Relaxed structures: Si0.125Ge0.875/Si on Si0.375Ge0.625(001)

Each layer is strained to the substrate's lattice, and an alloy is one quasirandom cell.

A superlattice of the two layers (Ge41Si55), relaxed in r2SCAN:
96
Lattice="7.8743 0 0 0 7.8743 0 0 0 32.9637" pbc="T T T"
Si 0.027 0.007 0.711
Ge 3.91 0.002 0.7
Ge 0.001 3.931 0.688
Ge 3.936 3.935 0.674
Si 1.946 0.005 2.089
Ge 5.93 0.006 2.088
Ge 1.973 3.932 2.112
Ge 5.901 3.931 2.112
Ge 1.992 1.936 3.519
Ge 5.882 1.962 3.543
Ge 1.965 5.938 3.496
Ge 5.909 5.912 3.519
Ge 0.004 1.965 4.939
Si 3.932 1.961 4.931
Ge 0.004 5.91 4.946
Ge 3.932 5.914 4.933
Ge 3.937 0.029 6.339
Ge 3.933 3.909 6.334
Ge 0 0.007 6.373
Ge 0.005 3.93 6.369
Ge 1.979 0.011 7.784
Ge 5.896 0.011 7.783
Ge 1.975 3.927 7.79
Ge 5.9 3.927 7.79
Ge 1.993 1.965 9.233
Ge 5.883 1.96 9.238
Ge 1.97 5.91 9.2
Ge 5.906 5.915 9.206
Ge 0.005 1.937 10.649
Si 3.934 1.963 10.626
Ge 0.005 5.937 10.648
Ge 3.934 5.911 10.625
Ge 3.91 0.028 12.038
Ge 0 3.933 12.046
Ge 3.937 3.909 12.013
Si 0.026 0.004 12.065
Si 1.951 0.009 13.432
Ge 5.925 0.009 13.432
Ge 1.978 3.926 13.456
Ge 5.896 3.927 13.458
Ge 1.97 5.937 14.834
Ge 1.991 1.934 14.868
Ge 5.881 1.961 14.893
Ge 5.903 5.912 14.859
Ge 0.005 1.963 16.294
Si 3.931 1.956 16.283
Ge 0.005 5.911 16.284
Ge 3.93 5.918 16.283
Si 3.936 0.024 17.647
Si 3.93 3.914 17.626
Si 0.006 3.938 17.655
Si 0 7.873 17.667
Si 1.972 0.004 18.981
Si 5.901 0.003 18.979
Si 1.975 3.934 18.975
Si 5.899 3.934 18.963
Si 1.969 1.97 20.312
Si 5.905 1.972 20.308
Si 1.972 5.905 20.306
Si 5.901 5.903 20.302
Si 3.938 1.97 21.642
Si 7.873 1.97 21.641
Si 3.938 5.905 21.641
Si 7.873 5.905 21.634
Si 3.938 0 22.972
Si 0 3.939 22.972
Si 3.937 3.938 22.974
Si -0.001 7.873 22.97
Si 1.968 0 24.304
Si 5.906 0 24.304
Si 1.968 3.938 24.304
Si 5.906 3.938 24.304
Si 1.969 1.97 25.637
Si 5.905 1.969 25.636
Si 1.969 5.905 25.637
Si 5.905 5.906 25.636
Si 3.938 1.971 26.97
Si 7.874 1.97 26.967
Si 3.938 5.904 26.969
Si 7.874 5.905 26.967
Si 0 0 28.295
Si 3.938 -0.001 28.298
Si 3.939 3.938 28.308
Si 7.872 3.937 28.301
Si 1.964 3.939 29.633
Si 5.911 3.938 29.645
Si 1.967 7.873 29.625
Si 5.908 7.873 29.627
Si 1.962 1.964 30.957
Si 5.913 1.958 30.967
Si 1.962 5.91 30.963
Si 5.913 5.916 30.973
Si 0.006 1.941 32.301
Si 3.933 1.962 32.275
Si 0.005 5.933 32.311
Si 3.933 5.912 32.278
